Relaxed structures: In0.0625Ga0.9375Sb/In0.1875Al0.0625Ga0.75Sb on GaSb(001)

Each layer is strained to the substrate's lattice, and an alloy is one quasirandom cell.

A superlattice of the two layers (AlGa40In7Sb48), relaxed in r2SCAN:
96
Lattice="8.6394 0 0 0 8.6394 0 0 0 37.2878" pbc="T T T"
In 0.015 0.025 0.76
Ga 4.296 0.028 0.78
Ga 0.018 4.292 0.765
Ga 4.301 4.3 0.819
Sb 2.148 4.292 2.345
Sb 6.49 4.315 2.304
Sb 2.237 0.025 2.411
Sb 6.395 0.002 2.369
Ga 2.171 2.175 3.918
Ga 6.466 2.174 3.866
Ga 2.17 6.462 3.867
Ga 6.465 6.462 3.861
Sb 4.331 2.171 5.422
Sb 8.627 2.157 5.403
Sb 4.319 6.466 5.402
Sb 8.636 6.481 5.384
Ga 4.322 4.323 6.925
Ga 8.635 4.323 6.924
Ga 4.322 8.634 6.93
Ga 8.635 8.634 6.927
Sb 2.172 4.319 8.439
Sb 6.465 4.322 8.444
Sb 2.157 8.637 8.459
Sb 6.48 8.635 8.464
Ga 2.176 2.171 9.976
Ga 6.461 2.171 9.976
Ga 2.177 6.466 9.977
Ga 6.462 6.466 9.977
Sb 4.32 2.148 11.537
Sb 8.638 2.24 11.467
Sb 8.637 6.397 11.462
Sb 4.322 6.489 11.533
Ga 4.323 4.322 13.044
Ga 8.636 4.322 13.075
Ga 4.323 8.635 13.093
In 8.634 8.635 13.093
Sb 2.181 4.329 14.582
Sb 6.458 4.32 14.599
Sb 2.247 8.628 14.705
Sb 6.392 8.636 14.723
Ga 2.195 2.196 16.139
Ga 6.444 2.196 16.184
Ga 2.195 6.441 16.184
Ga 6.444 6.441 16.19
Sb 0.024 2.243 17.624
Sb 4.294 2.178 17.732
Sb 0.003 6.392 17.663
Sb 4.316 6.464 17.77
In 0.028 0.015 19.276
Ga 4.294 0.019 19.275
Ga 0.032 4.299 19.266
Ga 4.304 4.304 19.28
Sb 6.478 4.235 20.75
Sb 6.389 0.094 20.849
Sb 2.18 4.317 20.845
Sb 2.252 8.638 20.945
Ga 2.196 2.189 22.427
Ga 6.44 2.196 22.412
Ga 2.209 6.448 22.428
In 6.449 6.452 22.415
Sb 8.633 2.242 23.89
Sb 4.321 2.179 24.014
Sb 0.094 6.397 23.976
Sb 4.244 6.475 24.096
In 0.01 0.023 25.563
Ga 4.305 0.025 25.583
Al 0.013 4.299 25.563
Ga 4.308 4.307 25.578
Sb 2.178 4.305 27.117
Sb 6.461 4.319 27.098
Sb 2.24 0.012 27.21
Sb 6.396 0.001 27.19
Ga 2.193 2.189 28.676
Ga 6.444 2.189 28.676
Ga 2.193 6.449 28.676
Ga 6.445 6.45 28.676
Sb 0.011 2.239 30.138
Sb 4.305 2.171 30.241
Sb 0 6.399 30.158
Sb 4.319 6.472 30.26
In 0.021 0.011 31.789
Ga 4.3 0.015 31.783
Ga 0.023 4.306 31.763
Ga 4.308 4.309 31.769
Sb 6.473 4.241 33.25
Sb 2.18 4.32 33.33
Sb 6.387 0.089 33.37
Sb 2.252 8.635 33.45
Ga 2.196 2.197 34.92
Ga 6.438 2.206 34.917
Ga 2.205 6.439 34.928
In 6.443 6.444 34.932
Sb 8.636 2.248 36.386
Sb 4.316 2.189 36.514
Sb 0.095 6.387 36.48
Sb 4.232 6.462 36.607
